Relaxed surfaces of Bi3InTe6 (R3m)

Miller indices refer to the conventional cell with roughly a = 4.4 Å, c = 63.2 Å. A slab's termination, or an adsorbate's site, needn't be the most stable one. Unless it was free, the lattice is the bulk crystal's, which may come from another functional.

A (11-20) slab (12 Bi, 4 In and 24 Te atoms), relaxed in RPBE with the first 20 atoms held:
40
Lattice="7.5823 0 0 2.5274 20.3188 0 0 0 21.0265" pbc="T T F"
Bi 3.791 0.004 9.419
Te 6.319 1.749 9.419
Te 1.264 4.459 9.419
Bi 3.791 6.214 9.419
Te 6.319 8.257 9.419
Bi 8.846 10.328 9.419
Te 3.791 12.071 9.419
Te 6.319 14.862 9.419
In 8.846 16.34 9.419
Te 3.791 18.26 9.419
Bi 0 0.004 11.608
Te 2.527 1.749 11.608
Te 5.055 4.459 11.608
Bi 7.582 6.214 11.608
Te 2.527 8.257 11.608
Bi 5.055 10.328 11.608
Te 7.582 12.071 11.608
Te 2.527 14.862 11.608
In 5.055 16.34 11.608
Te 7.582 18.26 11.608
Te 2.655 15.341 6.824
Te 2.54 1.542 7.106
Te 4.949 4.749 7.094
Te 7.664 11.892 7.179
Te 7.4 18.177 7.233
Bi 7.507 6.229 7.43
Te 2.519 8.273 7.403
Bi 5.133 10.333 7.44
In 5.097 16.486 7.402
Bi 2.679 20.299 7.447
Bi 3.716 6.229 13.597
Te 6.311 8.273 13.623
Bi 1.342 10.333 13.587
In 8.888 16.486 13.624
Bi 6.47 20.299 13.58
Te 3.872 11.892 13.847
Te 3.609 18.177 13.793
Te 6.331 1.542 13.921
Te 1.158 4.749 13.932
Te 6.447 15.341 14.203

A (11-20) slab (12 Bi, 4 In and 24 Te atoms), relaxed in RPBE with the first 20 atoms held:
40
Lattice="7.5823 0 0 2.5274 20.3188 0 0 0 21.0265" pbc="T T F"
Te 2.655 15.341 5.574
Te 4.949 4.749 5.844
Te 2.54 1.542 5.856
Te 7.664 11.892 5.929
Te 7.4 18.177 5.983
Bi 7.507 6.229 6.18
Te 2.519 8.273 6.153
Bi 5.133 10.333 6.19
In 5.097 16.486 6.152
Bi 2.679 20.299 6.197
Bi 3.791 0.004 8.169
Te 6.319 1.749 8.169
Te 1.264 4.459 8.169
Bi 3.791 6.214 8.169
Te 6.319 8.257 8.169
Bi 8.846 10.328 8.169
Te 3.791 12.071 8.169
Te 6.319 14.862 8.169
In 8.846 16.34 8.169
Te 3.791 18.26 8.169
Te 2.598 14.674 10.258
Te 7.296 18.231 10.499
Bi 10.091 20.205 10.715
Te 2.484 1.563 10.751
Te 4.82 4.511 10.84
Te 7.685 12 10.767
Te 2.455 8.257 10.883
In 5.183 15.933 10.936
Bi 7.398 6.128 11.002
Bi 5.137 10.377 10.955
In 8.871 16.314 12.205
Te 3.573 17.944 12.692
Bi 6.428 20.12 12.672
Bi 3.528 6.236 12.832
Bi 1.411 10.339 12.795
Te 6.263 8.268 12.864
Te 6.315 1.334 13.024
Te 3.921 11.917 13.127
Te 1.011 4.695 13.254
Te 6.627 15.146 13.337

A (11-20) slab with N added as an adsorbate (12 Bi, 4 In, 1 N and 24 Te atoms), relaxed in RPBE with the first 20 atoms held:
41
Lattice="7.5823 0 0 2.5274 20.3188 0 0 0 21.0265" pbc="T T F"
Te 2.655 15.341 5.574
Te 4.949 4.749 5.844
Te 2.54 1.542 5.856
Te 7.664 11.892 5.929
Te 7.4 18.177 5.983
Bi 7.507 6.229 6.18
Te 2.519 8.273 6.153
Bi 5.133 10.333 6.19
In 5.097 16.486 6.152
Bi 2.679 20.299 6.197
Bi 3.791 0.004 8.169
Te 6.319 1.749 8.169
Te 1.264 4.459 8.169
Bi 3.791 6.214 8.169
Te 6.319 8.257 8.169
Bi 8.846 10.328 8.169
Te 3.791 12.071 8.169
Te 6.319 14.862 8.169
In 8.846 16.34 8.169
Te 3.791 18.26 8.169
In 5.05 16.263 10.398
Te 2.41 14.932 10.545
Te 7.462 18.391 10.509
Bi 0.024 0.079 10.62
Te 2.576 1.718 10.668
Te 4.893 4.551 10.835
Te 2.515 8.297 10.87
Te 7.725 12.054 10.853
Bi 7.459 6.171 10.993
Bi 5.181 10.407 10.977
In 8.915 16.768 12.509
Bi 6.444 20.262 12.625
Bi 3.576 6.258 12.831
Bi 1.458 10.333 12.823
Te 6.321 8.294 12.874
Te 6.433 1.373 13.025
Te 1.071 4.713 13.236
Te 3.981 11.911 13.176
Te 5.563 15.915 13.34
Te 3.616 18.308 13.334
N 7.337 16.455 13.896

A (11-20) slab with O added as an adsorbate (12 Bi, 4 In, 1 O and 24 Te atoms), relaxed in RPBE with the first 20 atoms held:
41
Lattice="7.5823 0 0 2.5274 20.3188 0 0 0 21.0265" pbc="T T F"
Te 2.655 15.341 5.574
Te 4.949 4.749 5.844
Te 2.54 1.542 5.856
Te 7.664 11.892 5.929
Te 7.4 18.177 5.983
Bi 7.507 6.229 6.18
Te 2.519 8.273 6.153
Bi 5.133 10.333 6.19
In 5.097 16.486 6.152
Bi 2.679 20.299 6.197
Bi 3.791 0.004 8.169
Te 6.319 1.749 8.169
Te 1.264 4.459 8.169
Bi 3.791 6.214 8.169
Te 6.319 8.257 8.169
Bi 8.846 10.328 8.169
Te 3.791 12.071 8.169
Te 6.319 14.862 8.169
In 8.846 16.34 8.169
Te 3.791 18.26 8.169
Te 2.458 14.677 10.318
Te 2.61 1.645 10.708
Te 7.402 18.327 10.725
Bi 2.625 20.247 10.687
Te 4.866 4.485 10.796
Te 7.684 11.934 10.785
In 5.129 15.737 10.793
Te 2.472 8.226 10.859
Bi 7.43 6.108 10.986
Bi 5.131 10.336 10.962
In 8.62 16.119 12.359
Te 4.006 18.002 12.43
Bi 4.097 0.055 12.776
Bi 3.569 6.21 12.797
Bi 1.419 10.273 12.799
Te 6.274 8.237 12.863
Te 6.59 1.469 13.01
Te 3.904 11.889 13.123
Te 1.045 4.69 13.249
Te 6.358 14.803 13.238
O 2.488 17.202 13.408

A (11-20) slab with CO added as an adsorbate (12 Bi, 1 C, 4 In, 1 O and 24 Te atoms), relaxed in RPBE with the first 20 atoms held:
42
Lattice="7.5823 0 0 2.5274 20.3188 0 0 0 21.0265" pbc="T T F"
Te 2.655 15.341 5.574
Te 4.949 4.749 5.844
Te 2.54 1.542 5.856
Te 7.664 11.892 5.929
Te 7.4 18.177 5.983
Bi 7.507 6.229 6.18
Te 2.519 8.273 6.153
Bi 5.133 10.333 6.19
In 5.097 16.486 6.152
Bi 2.679 20.299 6.197
Bi 3.791 0.004 8.169
Te 6.319 1.749 8.169
Te 1.264 4.459 8.169
Bi 3.791 6.214 8.169
Te 6.319 8.257 8.169
Bi 8.846 10.328 8.169
Te 3.791 12.071 8.169
Te 6.319 14.862 8.169
In 8.846 16.34 8.169
Te 3.791 18.26 8.169
Te 2.599 14.672 10.258
Te 7.294 18.232 10.497
Bi 10.088 20.21 10.713
Te 2.485 1.558 10.751
Te 4.831 4.493 10.811
Te 7.693 11.977 10.805
Te 2.456 8.244 10.868
In 5.178 15.937 10.926
Bi 7.406 6.115 10.984
Bi 5.137 10.365 10.967
In 8.872 16.315 12.199
Te 3.57 17.947 12.69
Bi 6.432 20.119 12.673
Bi 3.534 6.215 12.805
Bi 1.417 10.299 12.816
Te 6.263 8.246 12.862
Te 6.317 1.339 13.023
Te 3.919 11.895 13.144
Te 1.015 4.672 13.233
Te 6.618 15.165 13.332
C 7.809 11.877 16.293
O 7.366 12.362 17.223

A (11-20) slab with CO added as an adsorbate (12 Bi, 1 C, 4 In, 1 O and 24 Te atoms), relaxed in RPBE with the first 20 atoms held:
42
Lattice="7.5823 0 0 2.5274 20.3188 0 0 0 21.0265" pbc="T T F"
Te 2.655 15.341 5.574
Te 4.949 4.749 5.844
Te 2.54 1.542 5.856
Te 7.664 11.892 5.929
Te 7.4 18.177 5.983
Bi 7.507 6.229 6.18
Te 2.519 8.273 6.153
Bi 5.133 10.333 6.19
In 5.097 16.486 6.152
Bi 2.679 20.299 6.197
Bi 3.791 0.004 8.169
Te 6.319 1.749 8.169
Te 1.264 4.459 8.169
Bi 3.791 6.214 8.169
Te 6.319 8.257 8.169
Bi 8.846 10.328 8.169
Te 3.791 12.071 8.169
Te 6.319 14.862 8.169
In 8.846 16.34 8.169
Te 3.791 18.26 8.169
Te 2.6 14.676 10.26
Te 7.295 18.231 10.501
Bi 10.089 20.209 10.714
Te 2.485 1.559 10.751
Te 4.824 4.505 10.831
Te 7.682 11.995 10.778
Te 2.452 8.252 10.871
In 5.18 15.935 10.931
Bi 7.4 6.122 10.995
Bi 5.135 10.37 10.956
In 8.873 16.311 12.21
Te 3.57 17.949 12.692
Bi 6.432 20.121 12.674
Bi 3.527 6.231 12.82
Bi 1.411 10.326 12.795
Te 6.263 8.26 12.864
Te 6.318 1.341 13.022
Te 3.917 11.91 13.127
Te 1.013 4.682 13.243
Te 6.618 15.147 13.328
C 2.866 15.083 16.506
O 3.448 15.141 17.483

A (11-20) slab (12 Bi, 4 In and 24 Te atoms), relaxed in RPBE with the first 20 atoms held:
40
Lattice="7.5823 0 0 2.5274 20.3188 0 0 0 21.0265" pbc="T T F"
Te 2.655 15.341 5.574
Te 4.949 4.749 5.844
Te 2.54 1.542 5.856
Te 7.664 11.892 5.929
Te 7.4 18.177 5.983
Bi 7.507 6.229 6.18
Te 2.519 8.273 6.153
Bi 5.133 10.333 6.19
In 5.097 16.486 6.152
Bi 2.679 20.299 6.197
Bi 3.791 0.004 8.169
Te 6.319 1.749 8.169
Te 1.264 4.459 8.169
Bi 3.791 6.214 8.169
Te 6.319 8.257 8.169
Bi 8.846 10.328 8.169
Te 3.791 12.071 8.169
Te 6.319 14.862 8.169
In 8.846 16.34 8.169
Te 3.791 18.26 8.169
Te 2.599 14.672 10.258
Te 7.294 18.232 10.497
Bi 10.088 20.21 10.713
Te 2.485 1.558 10.751
Te 4.831 4.493 10.811
Te 7.693 11.977 10.805
Te 2.456 8.244 10.868
In 5.178 15.937 10.926
Bi 7.406 6.115 10.984
Bi 5.137 10.365 10.967
In 8.872 16.315 12.199
Te 3.57 17.947 12.69
Bi 6.432 20.119 12.673
Bi 3.534 6.215 12.805
Bi 1.417 10.299 12.816
Te 6.263 8.246 12.862
Te 6.317 1.339 13.023
Te 3.919 11.895 13.144
Te 1.015 4.672 13.233
Te 6.618 15.165 13.332

A (11-20) slab with C added as an adsorbate (12 Bi, 1 C, 4 In and 24 Te atoms), relaxed in RPBE with the first 20 atoms held:
41
Lattice="7.5823 0 0 2.5274 20.3188 0 0 0 21.0265" pbc="T T F"
Te 2.655 15.341 5.574
Te 4.949 4.749 5.844
Te 2.54 1.542 5.856
Te 7.664 11.892 5.929
Te 7.4 18.177 5.983
Bi 7.507 6.229 6.18
Te 2.519 8.273 6.153
Bi 5.133 10.333 6.19
In 5.097 16.486 6.152
Bi 2.679 20.299 6.197
Bi 3.791 0.004 8.169
Te 6.319 1.749 8.169
Te 1.264 4.459 8.169
Bi 3.791 6.214 8.169
Te 6.319 8.257 8.169
Bi 8.846 10.328 8.169
Te 3.791 12.071 8.169
Te 6.319 14.862 8.169
In 8.846 16.34 8.169
Te 3.791 18.26 8.169
Te 7.702 18.282 10.238
In 5.041 16.366 10.348
Te 2.559 14.758 10.41
Bi 7.566 0.067 10.737
Te 4.866 4.484 10.783
Te 2.692 1.446 10.855
Bi 7.421 6.117 10.948
Te 2.498 8.24 10.889
Te 7.716 11.99 10.909
Bi 5.167 10.358 11.043
In 8.813 16.47 12.259
C 5.242 17.422 12.323
Bi 6.334 19.736 12.733
Bi 3.537 6.159 12.797
Te 6.293 8.215 12.883
Bi 1.448 10.256 12.863
Te 6.306 1.165 13.116
Te 1.04 4.573 13.115
Te 3.948 11.854 13.227
Te 3.403 18.225 13.175
Te 6.388 16.272 13.781

A (11-20) slab with C added as an adsorbate (12 Bi, 1 C, 4 In and 24 Te atoms), relaxed in RPBE with the first 20 atoms held:
41
Lattice="7.5823 0 0 2.5274 20.3188 0 0 0 21.0265" pbc="T T F"
Te 2.655 15.341 5.574
Te 4.949 4.749 5.844
Te 2.54 1.542 5.856
Te 7.664 11.892 5.929
Te 7.4 18.177 5.983
Bi 7.507 6.229 6.18
Te 2.519 8.273 6.153
Bi 5.133 10.333 6.19
In 5.097 16.486 6.152
Bi 2.679 20.299 6.197
Bi 3.791 0.004 8.169
Te 6.319 1.749 8.169
Te 1.264 4.459 8.169
Bi 3.791 6.214 8.169
Te 6.319 8.257 8.169
Bi 8.846 10.328 8.169
Te 3.791 12.071 8.169
Te 6.319 14.862 8.169
In 8.846 16.34 8.169
Te 3.791 18.26 8.169
Te 2.568 14.676 10.249
Te 7.29 18.226 10.502
Te 2.488 1.562 10.746
Te 4.928 4.412 10.732
Bi 10.083 20.222 10.712
Te 7.586 12.027 10.758
Bi 7.349 6.051 10.94
Bi 4.958 10.573 10.851
In 5.171 15.93 10.93
Te 2.38 8.398 11.468
In 8.863 16.318 12.206
Te 3.568 17.935 12.682
Bi 6.42 20.109 12.674
Te 5.807 8.186 12.763
C 3.749 7.63 12.899
Bi 8.903 10.717 13.047
Te 6.318 1.292 13.066
Te 3.87 12.144 13.117
Te 0.903 4.706 13.324
Bi 3.701 5.467 13.392
Te 6.616 15.163 13.351

A (11-20) slab with C added as an adsorbate (12 Bi, 1 C, 4 In and 24 Te atoms), relaxed in RPBE with the first 20 atoms held:
41
Lattice="7.5823 0 0 2.5274 20.3188 0 0 0 21.0265" pbc="T T F"
Te 2.655 15.341 5.574
Te 4.949 4.749 5.844
Te 2.54 1.542 5.856
Te 7.664 11.892 5.929
Te 7.4 18.177 5.983
Bi 7.507 6.229 6.18
Te 2.519 8.273 6.153
Bi 5.133 10.333 6.19
In 5.097 16.486 6.152
Bi 2.679 20.299 6.197
Bi 3.791 0.004 8.169
Te 6.319 1.749 8.169
Te 1.264 4.459 8.169
Bi 3.791 6.214 8.169
Te 6.319 8.257 8.169
Bi 8.846 10.328 8.169
Te 3.791 12.071 8.169
Te 6.319 14.862 8.169
In 8.846 16.34 8.169
Te 3.791 18.26 8.169
Te 2.485 14.733 10.273
Te 7.343 18.187 10.644
Te 2.545 1.596 10.717
Te 4.972 4.447 10.723
Bi 5.102 10.503 10.665
Bi 2.582 20.204 10.744
Bi 7.521 6.078 10.751
Te 2.593 8.232 10.815
Te 7.772 11.936 10.826
In 5.148 15.914 10.816
In 9.017 16.402 12.354
C 5.661 14.691 12.619
Bi 3.596 6.101 12.742
Te 3.719 18.041 12.723
Bi 6.469 20.202 12.7
Te 6.249 8.384 12.808
Bi 8.674 9.968 12.759
Te 4.478 13.034 12.88
Te 6.401 1.366 13.045
Te 1.104 4.639 13.055
Te 7.088 15.206 14.06

A (11-20) slab with C added as an adsorbate (12 Bi, 1 C, 4 In and 24 Te atoms), relaxed in RPBE with the first 20 atoms held:
41
Lattice="7.5823 0 0 2.5274 20.3188 0 0 0 21.0265" pbc="T T F"
Te 2.655 15.341 5.574
Te 4.949 4.749 5.844
Te 2.54 1.542 5.856
Te 7.664 11.892 5.929
Te 7.4 18.177 5.983
Bi 7.507 6.229 6.18
Te 2.519 8.273 6.153
Bi 5.133 10.333 6.19
In 5.097 16.486 6.152
Bi 2.679 20.299 6.197
Bi 3.791 0.004 8.169
Te 6.319 1.749 8.169
Te 1.264 4.459 8.169
Bi 3.791 6.214 8.169
Te 6.319 8.257 8.169
Bi 8.846 10.328 8.169
Te 3.791 12.071 8.169
Te 6.319 14.862 8.169
In 8.846 16.34 8.169
Te 3.791 18.26 8.169
Te 2.587 14.622 10.245
Te 2.614 1.766 10.44
Bi 0.18 0.259 10.54
Te 4.902 4.438 10.723
Te 7.365 18.252 10.723
Te 7.702 11.892 10.839
In 5.168 15.88 10.835
Bi 7.447 6.086 10.931
Te 2.494 8.186 10.858
Bi 5.13 10.311 11.012
In 8.637 15.873 12.246
Te 3.923 18.202 12.493
Bi 3.587 6.118 12.748
Bi 1.424 10.2 12.831
Te 6.263 8.18 12.865
C 9.597 17.721 12.982
Te 6.725 1.389 13.125
Te 1.054 4.58 13.131
Te 3.896 11.821 13.201
Te 6.308 14.791 13.25
Bi 7.924 19.201 13.534

A (11-20) slab (12 Bi, 4 In and 24 Te atoms), relaxed in RPBE with the first 20 atoms held:
40
Lattice="7.5823 0 0 2.5274 20.3188 0 0 0 21.0265" pbc="T T F"
Te 2.655 15.341 5.574
Te 4.949 4.749 5.844
Te 2.54 1.542 5.856
Te 7.664 11.892 5.929
Te 7.4 18.177 5.983
Bi 7.507 6.229 6.18
Te 2.519 8.273 6.153
Bi 5.133 10.333 6.19
In 5.097 16.486 6.152
Bi 2.679 20.299 6.197
Bi 3.791 0.004 8.169
Te 6.319 1.749 8.169
Te 1.264 4.459 8.169
Bi 3.791 6.214 8.169
Te 6.319 8.257 8.169
Bi 8.846 10.328 8.169
Te 3.791 12.071 8.169
Te 6.319 14.862 8.169
In 8.846 16.34 8.169
Te 3.791 18.26 8.169
Te 2.592 15.235 10.641
Te 2.451 1.648 10.672
In 5.445 15.855 10.746
Bi 2.721 20.084 10.698
Te 4.887 4.45 10.831
Te 7.783 11.978 10.846
Te 7.11 18.339 10.78
Te 2.524 8.227 10.88
Bi 7.448 6.106 10.98
Bi 5.208 10.374 10.984
In 8.594 16.659 12.656
Bi 4.999 19.705 12.691
Bi 3.584 6.182 12.815
Bi 1.496 10.281 12.838
Te 6.299 8.237 12.858
Te 1.035 4.668 13.232
Te 3.986 11.872 13.182
Te 6.37 15.048 13.293
Te 7.247 0.455 13.76
Te 2.437 18.144 14.643

A (11-20) slab (12 Bi, 4 In and 24 Te atoms), relaxed in r2SCAN+rVV10 with the first 20 atoms held:
40
Lattice="7.5431 0 0 2.5144 20.7249 0 0 0 20.9925" pbc="T T F"
Te 6.286 1.688 9.407
Te 1.257 4.642 9.407
Bi 3.772 6.379 9.407
Te 6.286 8.425 9.407
Bi 8.8 10.497 9.407
Te 3.772 12.223 9.407
Te 6.286 15.257 9.407
In 8.8 16.706 9.407
Te 3.772 18.617 9.407
Bi 6.286 20.686 9.407
Te 2.514 1.688 11.585
Te 5.029 4.642 11.585
Bi 7.543 6.379 11.585
Te 2.514 8.425 11.585
Bi 5.029 10.497 11.585
Te 7.543 12.223 11.585
Te 2.514 15.257 11.585
In 5.029 16.706 11.585
Te 7.543 18.617 11.585
Bi 2.514 20.686 11.585
Te 2.663 15.621 7.009
Te 2.512 1.564 7.263
Te 4.968 4.816 7.265
Te 7.594 12.107 7.31
Te 7.354 18.543 7.311
Bi 7.469 6.388 7.481
Te 2.511 8.431 7.469
Bi 5.115 10.503 7.486
In 5.056 16.875 7.492
Bi 2.68 20.678 7.501
Bi 3.697 6.388 13.511
Te 6.282 8.431 13.524
Bi 1.343 10.503 13.507
In 8.827 16.875 13.5
Bi 6.451 20.678 13.492
Te 6.283 1.564 13.73
Te 1.197 4.816 13.727
Te 3.822 12.107 13.682
Te 3.582 18.543 13.681
Te 6.435 15.621 13.984

A (11-20) slab with CO added as an adsorbate (12 Bi, 1 C, 4 In, 1 O and 24 Te atoms), relaxed in r2SCAN+rVV10 with the first 20 atoms held:
42
Lattice="7.5431 0 0 2.5144 20.7249 0 0 0 20.9925" pbc="T T F"
Te 2.663 15.621 5.759
Te 2.512 1.564 6.013
Te 4.968 4.816 6.015
Te 7.594 12.107 6.06
Te 7.354 18.543 6.061
Bi 7.469 6.388 6.231
Te 2.511 8.431 6.219
Bi 5.115 10.503 6.236
In 5.056 16.875 6.242
Bi 2.68 20.678 6.251
Te 6.286 1.688 8.157
Te 1.257 4.642 8.157
Bi 3.772 6.379 8.157
Te 6.286 8.425 8.157
Bi 8.8 10.497 8.157
Te 3.772 12.223 8.157
Te 6.286 15.257 8.157
In 8.8 16.706 8.157
Te 3.772 18.617 8.157
Bi 6.286 20.686 8.157
Te 2.569 14.991 10.125
Te 7.299 18.585 10.389
Te 2.463 1.526 10.65
Te 2.451 8.407 10.628
Te 7.586 12.188 10.632
Bi 2.505 20.566 10.56
Te 4.837 4.642 10.696
Bi 7.347 6.325 10.744
Bi 5.098 10.515 10.733
In 5.114 16.266 10.726
In 8.827 16.649 11.994
Te 3.567 18.246 12.436
Bi 1.386 10.479 12.533
Bi 6.422 20.499 12.486
Bi 3.498 6.397 12.561
Te 6.232 8.431 12.626
Te 6.268 1.367 12.724
Te 3.825 12.16 12.739
Te 1.055 4.759 12.805
Te 6.591 15.412 13.003
C 7.513 12.276 14.655
O 7.027 12.508 15.644

A (11-20) slab (12 Bi, 4 In and 24 Te atoms), relaxed in r2SCAN+rVV10 with the first 20 atoms held:
40
Lattice="7.5431 0 0 2.5144 20.7249 0 0 0 20.9925" pbc="T T F"
Te 2.663 15.621 5.759
Te 2.512 1.564 6.013
Te 4.968 4.816 6.015
Te 7.594 12.107 6.06
Te 7.354 18.543 6.061
Bi 7.469 6.388 6.231
Te 2.511 8.431 6.219
Bi 5.115 10.503 6.236
In 5.056 16.875 6.242
Bi 2.68 20.678 6.251
Te 6.286 1.688 8.157
Te 1.257 4.642 8.157
Bi 3.772 6.379 8.157
Te 6.286 8.425 8.157
Bi 8.8 10.497 8.157
Te 3.772 12.223 8.157
Te 6.286 15.257 8.157
In 8.8 16.706 8.157
Te 3.772 18.617 8.157
Bi 6.286 20.686 8.157
Te 2.569 14.995 10.126
Te 7.298 18.587 10.384
Te 2.441 8.411 10.639
Bi 2.502 20.564 10.562
Te 2.461 1.522 10.653
Te 4.825 4.636 10.698
Bi 7.333 6.317 10.743
Bi 5.125 10.501 10.722
Te 7.605 12.179 10.65
In 5.117 16.263 10.732
In 8.821 16.652 11.997
Te 3.562 18.25 12.436
Bi 1.416 10.478 12.544
Bi 6.422 20.496 12.486
Bi 3.492 6.39 12.567
Te 6.228 8.414 12.62
Te 6.266 1.367 12.726
Te 3.847 12.142 12.72
Te 1.047 4.754 12.805
Te 6.59 15.413 13.003

A (11-20) slab (12 Bi, 4 In and 24 Te atoms), relaxed in HSE06+D4 with the first 20 atoms held:
40
Lattice="7.5431 0 0 2.5144 20.7249 0 0 0 20.9925" pbc="T T F"
Te 2.663 15.621 5.759
Te 2.512 1.564 6.013
Te 4.968 4.816 6.015
Te 7.594 12.107 6.06
Te 7.354 18.543 6.061
Bi 7.469 6.388 6.231
Te 2.511 8.431 6.219
Bi 5.115 10.503 6.236
In 5.056 16.875 6.242
Bi 2.68 20.678 6.251
Te 6.286 1.688 8.157
Te 1.257 4.642 8.157
Bi 3.772 6.379 8.157
Te 6.286 8.425 8.157
Bi 8.8 10.497 8.157
Te 3.772 12.223 8.157
Te 6.286 15.257 8.157
In 8.8 16.706 8.157
Te 3.772 18.617 8.157
Bi 6.286 20.686 8.157
Te 2.551 14.966 10.074
Te 7.275 18.59 10.338
Bi 10.016 20.544 10.494
Te 2.42 1.496 10.608
Te 2.432 8.403 10.567
Bi 5.122 10.482 10.628
Te 7.583 12.159 10.594
Te 4.831 4.647 10.653
Bi 7.329 6.317 10.65
In 5.087 16.236 10.66
In 8.809 16.633 11.922
Te 3.547 18.224 12.318
Bi 6.394 20.481 12.411
Bi 3.483 6.403 12.481
Te 6.224 8.406 12.498
Bi 1.403 10.452 12.454
Te 6.208 1.374 12.601
Te 3.817 12.116 12.593
Te 1.067 4.749 12.67
Te 6.579 15.394 12.902

A (11-20) slab with CO added as an adsorbate (12 Bi, 1 C, 4 In, 1 O and 24 Te atoms), relaxed in HSE06+D4 with the first 20 atoms held:
42
Lattice="7.5431 0 0 2.5144 20.7249 0 0 0 20.9925" pbc="T T F"
Te 2.663 15.621 5.759
Te 2.512 1.564 6.013
Te 4.968 4.816 6.015
Te 7.594 12.107 6.06
Te 7.354 18.543 6.061
Bi 7.469 6.388 6.231
Te 2.511 8.431 6.219
Bi 5.115 10.503 6.236
In 5.056 16.875 6.242
Bi 2.68 20.678 6.251
Te 6.286 1.688 8.157
Te 1.257 4.642 8.157
Bi 3.772 6.379 8.157
Te 6.286 8.425 8.157
Bi 8.8 10.497 8.157
Te 3.772 12.223 8.157
Te 6.286 15.257 8.157
In 8.8 16.706 8.157
Te 3.772 18.617 8.157
Bi 6.286 20.686 8.157
Te 2.544 14.965 10.078
Te 7.282 18.591 10.341
Bi 10.023 20.549 10.489
Te 2.428 1.503 10.596
Te 2.433 8.394 10.552
Bi 5.092 10.486 10.637
Te 7.555 12.158 10.597
Te 4.838 4.648 10.652
Bi 7.33 6.328 10.653
In 5.087 16.223 10.664
In 8.814 16.641 11.926
Te 3.552 18.232 12.32
Bi 6.398 20.488 12.405
Bi 3.484 6.407 12.475
Te 6.216 8.415 12.517
Bi 1.369 10.435 12.453
Te 6.22 1.372 12.603
Te 3.781 12.127 12.598
Te 1.067 4.758 12.672
Te 6.578 15.423 12.925
C 7.357 12.137 14.639
O 6.788 12.411 15.565

A (11-20) slab (12 Bi, 4 In and 24 Te atoms), relaxed in RPBE with the first 20 atoms held:
40
Lattice="7.5557 0 0 2.5186 20.7782 0 0 0 21.0035" pbc="T T F"
Te 6.296 1.743 9.411
Te 1.259 4.611 9.411
Bi 3.778 6.376 9.411
Te 6.296 8.442 9.411
Bi 8.815 10.533 9.411
Te 3.778 12.287 9.411
Te 6.296 15.248 9.411
In 8.815 16.736 9.411
Te 3.778 18.677 9.411
Bi 6.296 20.763 9.411
Te 2.519 1.743 11.592
Te 5.037 4.611 11.592
Bi 7.556 6.376 11.592
Te 2.519 8.442 11.592
Bi 5.037 10.533 11.592
Te 7.556 12.287 11.592
Te 2.519 15.248 11.592
In 5.037 16.736 11.592
Te 7.556 18.677 11.592
Bi 2.519 20.763 11.592
Te 2.645 15.728 6.838
Te 2.53 1.536 7.117
Te 4.936 4.889 7.11
Te 7.636 12.099 7.18
Te 7.375 18.595 7.243
Bi 7.483 6.389 7.432
Te 2.513 8.457 7.412
Bi 5.114 10.539 7.439
In 5.081 16.89 7.411
Bi 2.667 20.744 7.449
Bi 3.705 6.389 13.571
Te 6.291 8.457 13.592
Bi 1.336 10.539 13.565
In 8.859 16.89 13.592
Bi 6.445 20.744 13.554
Te 3.858 12.099 13.824
Te 3.597 18.595 13.76
Te 6.308 1.536 13.887
Te 1.158 4.889 13.894
Te 6.423 15.728 14.166

A (11-20) slab (12 Bi, 4 In and 24 Te atoms), relaxed in RPBE with the first 20 atoms held:
40
Lattice="7.5557 0 0 2.5186 20.7782 0 0 0 21.0035" pbc="T T F"
Te 2.645 15.728 5.588
Te 2.53 1.536 5.867
Te 4.936 4.889 5.86
Te 7.636 12.099 5.93
Te 7.375 18.595 5.993
Bi 7.483 6.389 6.182
Te 2.513 8.457 6.162
Bi 5.114 10.539 6.189
In 5.081 16.89 6.161
Bi 2.667 20.744 6.199
Te 6.296 1.743 8.161
Te 1.259 4.611 8.161
Bi 3.778 6.376 8.161
Te 6.296 8.442 8.161
Bi 8.815 10.533 8.161
Te 3.778 12.287 8.161
Te 6.296 15.248 8.161
In 8.815 16.736 8.161
Te 3.778 18.677 8.161
Bi 6.296 20.763 8.161
Te 2.588 15.034 10.224
Te 7.272 18.636 10.477
Bi 2.5 20.624 10.701
Te 2.484 1.524 10.771
Te 7.689 12.201 10.797
Te 4.793 4.673 10.858
Te 2.459 8.437 10.872
Bi 5.14 10.572 10.947
In 5.158 16.307 10.898
Bi 7.365 6.301 10.986
In 8.838 16.689 12.156
Te 3.559 18.331 12.643
Bi 6.412 20.522 12.663
Bi 3.507 6.409 12.829
Te 6.249 8.448 12.846
Bi 1.432 10.516 12.798
Te 6.296 1.296 13.004
Te 3.93 12.111 13.119
Te 1.001 4.844 13.217
Te 6.602 15.501 13.282

A (11-20) slab with N added as an adsorbate (12 Bi, 4 In, 1 N and 24 Te atoms), relaxed in RPBE with the first 20 atoms held:
41
Lattice="7.5557 0 0 2.5186 20.7782 0 0 0 21.0035" pbc="T T F"
Te 2.645 15.728 5.588
Te 2.53 1.536 5.867
Te 4.936 4.889 5.86
Te 7.636 12.099 5.93
Te 7.375 18.595 5.993
Bi 7.483 6.389 6.182
Te 2.513 8.457 6.162
Bi 5.114 10.539 6.189
In 5.081 16.89 6.161
Bi 2.667 20.744 6.199
Te 6.296 1.743 8.161
Te 1.259 4.611 8.161
Bi 3.778 6.376 8.161
Te 6.296 8.442 8.161
Bi 8.815 10.533 8.161
Te 3.778 12.287 8.161
Te 6.296 15.248 8.161
In 8.815 16.736 8.161
Te 3.778 18.677 8.161
Bi 6.296 20.763 8.161
Te 2.569 15.025 10.212
Te 7.45 12.364 10.525
Te 7.236 18.624 10.495
Bi 10.041 20.611 10.735
Te 2.461 1.529 10.755
Te 2.381 7.842 10.868
Bi 4.792 10.645 10.91
In 5.131 16.275 10.936
Te 4.57 4.546 10.989
N 2.531 9.835 11.101
Bi 7.095 6.271 11.164
In 8.83 16.679 12.165
Bi 1.344 10.921 12.631
Te 3.542 18.326 12.676
Bi 6.396 20.527 12.66
Te 6.04 8.52 12.851
Te 6.284 1.305 13.005
Te 3.831 12.531 12.961
Bi 3.429 6.197 13.132
Te 6.607 15.447 13.279
Te 0.765 4.861 13.43
